Relaxed structures from a DFT study of Al(CH3CH(CH2)CH3)(EtCp) adsorbed on Al/Ni-terminated NiAl(110)

They can include metastable forms and reference structures, such as a clean host or a free molecule. Learned potentials proposed many of the starting structures, and made any amorphous part.

A slab (Al57C11H18Ni56), relaxed in rev-vdW-DF2 with the first 56 atoms held:
142
Lattice="14.112 0 0 -4.704 11.6418 0 0 0 25" pbc="T T F"
Ni 0 0 6
Ni 7.056 0 6
Al 4.704 0.832 6
Al 11.76 0.832 6
Ni 2.352 1.663 6
Ni 9.408 1.663 6
Al 0 2.495 6
Al 7.056 2.495 6
Ni 4.704 3.326 6
Ni 11.76 3.326 6
Al 2.352 4.158 6
Al 9.408 4.158 6
Ni 0 4.989 6
Ni 7.056 4.989 6
Al -2.352 5.821 6
Al 4.704 5.821 6
Ni 2.352 6.652 6
Ni 9.408 6.652 6
Al 0 7.484 6
Al 7.056 7.484 6
Ni -2.352 8.316 6
Ni 4.704 8.316 6
Al 2.352 9.147 6
Al 9.408 9.147 6
Ni 0 9.979 6
Ni 7.056 9.979 6
Al -2.352 10.81 6
Al 4.704 10.81 6
Ni 3.528 0 8.037
Ni 10.584 0 8.037
Al 1.176 0.832 8.037
Al 8.232 0.832 8.037
Ni 5.88 1.663 8.037
Ni 12.936 1.663 8.037
Al 3.528 2.495 8.037
Al 10.584 2.495 8.037
Ni 1.176 3.326 8.037
Ni 8.232 3.326 8.037
Al -1.176 4.158 8.037
Al 5.88 4.158 8.037
Ni 3.528 4.989 8.037
Ni 10.584 4.989 8.037
Al 1.176 5.821 8.037
Al 8.232 5.821 8.037
Ni -1.176 6.652 8.037
Ni 5.88 6.652 8.037
Al 3.528 7.484 8.037
Al 10.584 7.484 8.037
Ni 1.176 8.316 8.037
Ni 8.232 8.316 8.037
Al -1.176 9.147 8.037
Al 5.88 9.147 8.037
Ni -3.528 9.979 8.037
Ni 3.528 9.979 8.037
Al 1.176 10.81 8.037
Al 8.232 10.81 8.037
Ni 14.105 0.004 10.049
Ni 2.348 1.664 10.04
Ni 4.694 3.331 10.029
Ni 11.762 3.32 10.041
Ni 0.001 4.99 10.044
Ni 7.056 4.99 10.028
Ni 2.347 6.66 10.043
Ni 9.414 6.655 10.042
Ni -2.35 8.314 10.041
Ni 0.001 9.973 10.041
Ni 7.062 9.993 10.032
Ni 7.07 0 10.077
Al 4.702 0.829 10.061
Al 11.75 0.83 10.096
Ni 9.402 1.651 10.075
Al -0.003 2.495 10.078
Al 7.05 2.497 10.076
Al 2.349 4.163 10.076
Al 9.415 4.159 10.06
Al -2.35 5.817 10.076
Al 4.699 5.823 10.066
Al -0.001 7.482 10.074
Al 7.059 7.476 10.064
Ni 4.686 8.328 10.052
Al 2.354 9.155 10.092
Al 9.416 9.153 10.062
Al -2.354 10.811 10.074
Al 4.703 10.814 10.066
Ni 3.534 0.004 11.992
Ni 5.851 1.649 11.986
Ni 12.942 1.663 12.01
Ni 1.175 3.329 12
Ni 8.248 3.35 11.975
Ni 3.531 5 11.998
Ni 10.579 4.986 11.998
Ni 5.866 6.638 11.99
Ni -1.176 6.65 12.002
Ni 1.155 8.307 12.006
Ni 8.265 8.316 11.975
Ni -3.531 9.978 11.998
Al 5.933 9.104 12.081
Ni 3.584 10.015 12.087
Ni 5.823 11.608 12.067
Al 1.18 0.831 12.2
Al 3.518 2.506 12.188
Al 10.597 2.493 12.184
Al -1.178 4.158 12.2
Al 5.88 4.154 12.181
Al 1.176 5.818 12.204
Al 8.229 5.826 12.192
Al 3.512 7.499 12.184
Al 10.593 7.48 12.203
Al -1.184 9.149 12.195
Al 1.185 10.791 12.172
Al 8.226 10.814 12.198
Al 8.202 0.871 12.264
Al 4.66 10.472 14.209
H 5.707 7.377 14.319
H 5.889 1.584 14.64
H 8.419 2.456 14.763
H 0.696 9.781 14.833
H 3.935 0.178 14.93
H 6.964 9.48 14.911
C 6.738 1.007 15.008
C 8.074 1.46 15.037
C 5.931 9.305 15.268
C 5.687 7.79 15.357
H 3.495 7.889 15.355
C 8.881 0.439 15.617
H 7.787 7.278 15.645
C 1.971 11.344 15.552
C 0.763 10.469 15.704
C -0.555 11.231 15.837
C 4.318 7.443 15.941
C 3.283 10.987 15.94
H 9.88 0.588 16.031
H 4.158 6.354 15.957
H -1.395 10.535 15.976
H 6.654 5.988 16.131
C 6.81 7.079 16.116
H 5.902 9.729 16.294
H 0.91 9.807 16.574
H 3.537 10.12 16.55
H 4.173 0.279 16.694
H 4.228 7.81 16.979
H 6.861 7.431 17.16

A slab (Al57C11H18Ni56), relaxed in rev-vdW-DF2 with the first 56 atoms held:
142
Lattice="14.112 0 0 -4.704 11.6418 0 0 0 25" pbc="T T F"
Ni 0 0 6
Ni 7.056 0 6
Al 4.704 0.832 6
Al 11.76 0.832 6
Ni 2.352 1.663 6
Ni 9.408 1.663 6
Al 0 2.495 6
Al 7.056 2.495 6
Ni 4.704 3.326 6
Ni 11.76 3.326 6
Al 2.352 4.158 6
Al 9.408 4.158 6
Ni 0 4.989 6
Ni 7.056 4.989 6
Al -2.352 5.821 6
Al 4.704 5.821 6
Ni 2.352 6.652 6
Ni 9.408 6.652 6
Al 0 7.484 6
Al 7.056 7.484 6
Ni -2.352 8.316 6
Ni 4.704 8.316 6
Al 2.352 9.147 6
Al 9.408 9.147 6
Ni 0 9.979 6
Ni 7.056 9.979 6
Al -2.352 10.81 6
Al 4.704 10.81 6
Ni 3.528 0 8.037
Ni 10.584 0 8.037
Al 1.176 0.832 8.037
Al 8.232 0.832 8.037
Ni 5.88 1.663 8.037
Ni 12.936 1.663 8.037
Al 3.528 2.495 8.037
Al 10.584 2.495 8.037
Ni 1.176 3.326 8.037
Ni 8.232 3.326 8.037
Al -1.176 4.158 8.037
Al 5.88 4.158 8.037
Ni 3.528 4.989 8.037
Ni 10.584 4.989 8.037
Al 1.176 5.821 8.037
Al 8.232 5.821 8.037
Ni -1.176 6.652 8.037
Ni 5.88 6.652 8.037
Al 3.528 7.484 8.037
Al 10.584 7.484 8.037
Ni 1.176 8.316 8.037
Ni 8.232 8.316 8.037
Al -1.176 9.147 8.037
Al 5.88 9.147 8.037
Ni -3.528 9.979 8.037
Ni 3.528 9.979 8.037
Al 1.176 10.81 8.037
Al 8.232 10.81 8.037
Ni 7.055 0.012 10.049
Ni 9.405 1.667 10.044
Ni 4.706 3.322 10.043
Ni 11.751 3.328 10.03
Ni -0.007 4.999 10.025
Ni 7.054 4.981 10.048
Ni 2.353 6.653 10.036
Ni 9.406 6.65 10.041
Ni -2.356 8.324 10.046
Ni 4.708 8.316 10.04
Ni -0.017 9.995 10.046
Ni 7.056 9.975 10.036
Ni 0.017 0.007 10.069
Al 4.702 0.838 10.062
Al 11.758 0.828 10.063
Ni 2.348 1.651 10.098
Al -0.002 2.495 10.068
Al 7.049 2.494 10.092
Al 2.353 4.163 10.059
Al 9.404 4.158 10.076
Al -2.355 5.824 10.074
Al 4.709 5.822 10.067
Al -0.006 7.489 10.065
Al 7.055 7.478 10.073
Al 2.355 9.143 10.065
Al 9.406 9.147 10.07
Al -2.349 10.816 10.096
Al 4.707 10.812 10.066
Ni 10.586 0 11.994
Ni 12.935 1.651 11.974
Ni 1.174 3.332 11.966
Ni 8.237 3.328 12.009
Ni 3.53 5.009 11.982
Ni 10.585 4.986 11.997
Ni 5.879 6.647 12
Ni -1.173 6.656 11.997
Ni 1.175 8.284 11.984
Ni 8.228 8.303 11.994
Ni -3.538 9.963 12.001
Ni 3.55 9.979 11.988
Ni 3.596 0.007 12.071
Ni 5.837 1.632 12.057
Al 1.209 10.749 12.108
Al 8.239 0.837 12.18
Al 3.519 2.539 12.17
Al 10.592 2.493 12.2
Al 5.876 4.15 12.205
Al -1.179 4.156 12.181
Al 1.173 5.815 12.187
Al 8.231 5.817 12.202
Al 3.53 7.487 12.193
Al 10.584 7.473 12.188
Al -1.167 9.148 12.197
Al 5.888 9.143 12.202
Al 8.223 10.8 12.167
Al 1.21 0.824 12.35
Al 4.515 0.681 14.19
H -3.512 9.888 14.417
H 2.388 10.449 14.511
H -0.048 1.334 14.615
H 1.666 3.389 14.739
C 1.016 1.245 14.84
C 1.898 2.354 14.988
H 6.844 1.245 15.102
H 8.39 10.851 15.162
C 1.654 0.086 15.367
C 6.093 0.498 15.419
H 0.224 9.57 15.372
C -3.61 10.349 15.433
C 2.061 10.76 15.528
C 3.1 1.898 15.554
C 2.947 0.468 15.786
H 8.676 9.238 15.839
C 9.033 10.278 15.85
H 3.891 2.534 15.956
C 1.1 9.683 16.034
H 4.047 11.544 15.982
H 1.594 8.701 16.088
H -2.986 9.728 16.097
H 5.76 0.813 16.429
H 3.826 9.831 16.424
C 3.328 10.814 16.386
H -1.118 11.498 16.422
H 8.885 10.689 16.86
H 0.732 9.93 17.046
H 3.086 11.114 17.419

A slab (Al57C11H18Ni56), relaxed in rev-vdW-DF2 with the first 56 atoms held:
142
Lattice="14.112 0 0 -4.704 11.6418 0 0 0 25" pbc="T T F"
Ni 0 0 6
Ni 7.056 0 6
Al 4.704 0.832 6
Al 11.76 0.832 6
Ni 2.352 1.663 6
Ni 9.408 1.663 6
Al 0 2.495 6
Al 7.056 2.495 6
Ni 4.704 3.326 6
Ni 11.76 3.326 6
Al 2.352 4.158 6
Al 9.408 4.158 6
Ni 0 4.989 6
Ni 7.056 4.989 6
Al -2.352 5.821 6
Al 4.704 5.821 6
Ni 2.352 6.652 6
Ni 9.408 6.652 6
Al 0 7.484 6
Al 7.056 7.484 6
Ni -2.352 8.316 6
Ni 4.704 8.316 6
Al 2.352 9.147 6
Al 9.408 9.147 6
Ni 0 9.979 6
Ni 7.056 9.979 6
Al -2.352 10.81 6
Al 4.704 10.81 6
Ni 3.528 0 8.037
Ni 10.584 0 8.037
Al 1.176 0.832 8.037
Al 8.232 0.832 8.037
Ni 5.88 1.663 8.037
Ni 12.936 1.663 8.037
Al 3.528 2.495 8.037
Al 10.584 2.495 8.037
Ni 1.176 3.326 8.037
Ni 8.232 3.326 8.037
Al -1.176 4.158 8.037
Al 5.88 4.158 8.037
Ni 3.528 4.989 8.037
Ni 10.584 4.989 8.037
Al 1.176 5.821 8.037
Al 8.232 5.821 8.037
Ni -1.176 6.652 8.037
Ni 5.88 6.652 8.037
Al 3.528 7.484 8.037
Al 10.584 7.484 8.037
Ni 1.176 8.316 8.037
Ni 8.232 8.316 8.037
Al -1.176 9.147 8.037
Al 5.88 9.147 8.037
Ni -3.528 9.979 8.037
Ni 3.528 9.979 8.037
Al 1.176 10.81 8.037
Al 8.232 10.81 8.037
Ni 0.001 0.002 10.045
Ni 7.038 0.007 10.04
Ni 2.339 1.659 10.033
Ni 9.41 1.692 10.047
Al 7.057 2.493 10.04
Ni -0.019 4.975 10.026
Ni 9.41 6.663 10.035
Ni -2.354 8.315 10.047
Ni -0.008 9.972 10.044
Ni 7.079 9.994 10.019
Al 4.685 0.821 10.051
Al 11.766 0.843 10.061
Al -0.011 2.488 10.06
Ni 4.705 3.339 10.104
Ni 11.764 3.34 10.05
Al 2.351 4.151 10.099
Al 9.416 4.172 10.057
Ni 7.044 4.994 10.096
Al 4.701 5.826 10.14
Al 11.755 5.826 10.07
Ni 2.362 6.611 10.094
Al -0.008 7.478 10.058
Al 7.06 7.485 10.098
Ni 4.732 8.293 10.095
Al 2.349 9.142 10.053
Al 9.42 9.155 10.061
Al -2.355 10.808 10.073
Al 4.714 10.817 10.051
Ni 10.617 0.029 11.984
Ni 5.899 1.625 11.986
Ni 12.932 1.667 12.002
Ni 1.115 3.291 11.99
Ni 8.241 3.291 12.003
Ni 10.599 4.997 12.003
Ni -1.206 6.664 11.997
Ni 1.154 8.318 11.976
Ni 8.287 8.361 11.991
Ni -3.528 9.981 12.005
Ni 3.534 9.978 11.963
Ni -1.19 11.621 12.003
Al 8.268 0.787 12.121
Al 3.51 2.45 12.126
Al 5.875 4.174 12.136
Al 1.079 5.818 12.139
Al 8.271 5.824 12.132
Al 3.495 7.523 12.13
Al 5.926 9.234 12.12
Al 1.172 0.826 12.212
Al 10.587 2.502 12.192
Al -1.191 4.159 12.221
Ni 3.427 4.994 12.185
Ni 5.905 6.761 12.192
Al 10.582 7.491 12.219
Al -1.181 9.146 12.204
Al 1.181 10.8 12.183
Al 8.246 10.828 12.215
Al 6.939 2.599 13.93
C 4.096 4.598 14.117
C 3.686 5.977 14.092
C 6.042 5.954 14.077
C 4.898 6.849 14.143
C 5.588 4.532 14.251
H 3.534 9.489 14.407
H 2.744 6.303 14.539
H 3.467 3.83 14.572
H 6.969 6.262 14.571
H 5.869 8.635 14.862
H 9.889 2.358 15.076
C 4.99 8.018 15.124
H 5.892 4.13 15.235
C 3.767 8.907 15.315
H 8.541 4.458 15.64
H 2.867 8.329 15.576
H 7.248 0.868 15.739
C 7.177 1.97 15.801
H 9.711 0.89 16.06
C 9.698 1.99 16.098
H 5.237 7.559 16.102
H 3.953 9.623 16.131
H 6.225 2.173 16.33
C 8.361 2.52 16.621
H 10.536 2.323 16.73
C 8.372 4.051 16.654
H 7.422 4.458 17.036
H 9.182 4.432 17.295
H 8.246 2.164 17.663

A slab (Al57C11H18Ni56), relaxed in rev-vdW-DF2 with the first 56 atoms held:
142
Lattice="14.112 0 0 -4.704 11.6418 0 0 0 25" pbc="T T F"
Ni 0 0 6
Ni 7.056 0 6
Al 4.704 0.832 6
Al 11.76 0.832 6
Ni 2.352 1.663 6
Ni 9.408 1.663 6
Al 0 2.495 6
Al 7.056 2.495 6
Ni 4.704 3.326 6
Ni 11.76 3.326 6
Al 2.352 4.158 6
Al 9.408 4.158 6
Ni 0 4.989 6
Ni 7.056 4.989 6
Al -2.352 5.821 6
Al 4.704 5.821 6
Ni 2.352 6.652 6
Ni 9.408 6.652 6
Al 0 7.484 6
Al 7.056 7.484 6
Ni -2.352 8.316 6
Ni 4.704 8.316 6
Al 2.352 9.147 6
Al 9.408 9.147 6
Ni 0 9.979 6
Ni 7.056 9.979 6
Al -2.352 10.81 6
Al 4.704 10.81 6
Ni 3.528 0 8.037
Ni 10.584 0 8.037
Al 1.176 0.832 8.037
Al 8.232 0.832 8.037
Ni 5.88 1.663 8.037
Ni 12.936 1.663 8.037
Al 3.528 2.495 8.037
Al 10.584 2.495 8.037
Ni 1.176 3.326 8.037
Ni 8.232 3.326 8.037
Al -1.176 4.158 8.037
Al 5.88 4.158 8.037
Ni 3.528 4.989 8.037
Ni 10.584 4.989 8.037
Al 1.176 5.821 8.037
Al 8.232 5.821 8.037
Ni -1.176 6.652 8.037
Ni 5.88 6.652 8.037
Al 3.528 7.484 8.037
Al 10.584 7.484 8.037
Ni 1.176 8.316 8.037
Ni 8.232 8.316 8.037
Al -1.176 9.147 8.037
Al 5.88 9.147 8.037
Ni -3.528 9.979 8.037
Ni 3.528 9.979 8.037
Al 1.176 10.81 8.037
Al 8.232 10.81 8.037
Ni 7.058 -0.001 10.041
Ni 2.358 1.677 10.033
Ni 9.408 1.657 10.041
Ni 4.696 3.331 10.049
Ni 7.052 4.991 10.04
Ni 2.354 6.646 10.041
Ni 9.398 6.657 10.029
Ni -2.352 8.317 10.028
Ni 4.705 8.316 10.044
Ni 0.006 9.982 10.042
Ni 7.051 9.987 10.043
Ni 14.094 0.013 10.053
Al 4.711 0.838 10.062
Al 11.761 0.839 10.092
Al -0.002 2.499 10.066
Al 7.053 2.495 10.074
Ni 11.774 3.327 10.077
Al 2.342 4.156 10.096
Al 9.405 4.155 10.061
Ni -0.007 4.977 10.075
Al 4.701 5.821 10.078
Al 11.753 5.823 10.077
Al 0.007 7.486 10.059
Al 7.053 7.489 10.076
Al 2.354 9.144 10.076
Al 9.403 9.15 10.066
Al -2.349 10.803 10.064
Al 4.703 10.809 10.074
Ni 3.56 0 11.976
Ni 5.876 1.663 11.998
Ni 8.237 3.331 11.992
Ni 3.534 4.989 12.01
Ni 10.554 4.976 11.986
Ni -1.16 6.677 11.974
Ni 5.879 6.656 12
Ni 1.171 8.313 11.998
Ni 8.235 8.327 11.998
Ni -3.542 9.965 11.99
Ni 3.527 9.977 12.002
Ni 5.859 11.633 12.005
Al 1.229 0.789 12.082
Ni 12.99 1.7 12.087
Ni 1.118 3.292 12.068
Al 8.224 0.835 12.196
Al 3.522 2.499 12.199
Al 10.592 2.476 12.172
Al 5.883 4.158 12.2
Al 1.19 5.82 12.183
Al 8.222 5.833 12.188
Al 3.526 7.485 12.2
Al 10.584 7.481 12.18
Al 5.879 9.145 12.204
Al -1.179 9.153 12.193
Al 1.185 10.807 12.203
Al 8.215 10.826 12.183
Al -1.207 4.198 12.265
Al -0.05 2.152 14.211
H -3.721 10.693 14.323
H 10.622 4.952 14.636
H 10.062 1.524 14.833
H -0.946 5.781 14.763
H 2.246 1.15 14.92
H 8.644 3.593 14.94
C 11.46 4.361 15.006
C -1.309 4.792 15.038
C 1.211 0.978 15.273
C -3.743 11.105 15.361
H 8.178 11.213 15.353
C 11.374 3.057 15.552
C -0.52 3.757 15.62
C 10.149 2.208 15.706
H -1.646 10.585 15.654
C 8.849 3 15.846
C 12.679 2.678 15.942
C 8.997 10.765 15.942
H 7.994 2.323 15.99
H 0.479 3.891 16.039
H 8.833 9.676 15.959
H -2.786 9.3 16.14
C -2.624 10.391 16.123
H 1.18 1.402 16.299
H 10.285 1.54 16.573
H 12.918 1.806 16.55
H 8.895 3.689 16.702
H 8.906 11.134 16.978
H -2.574 10.744 17.166
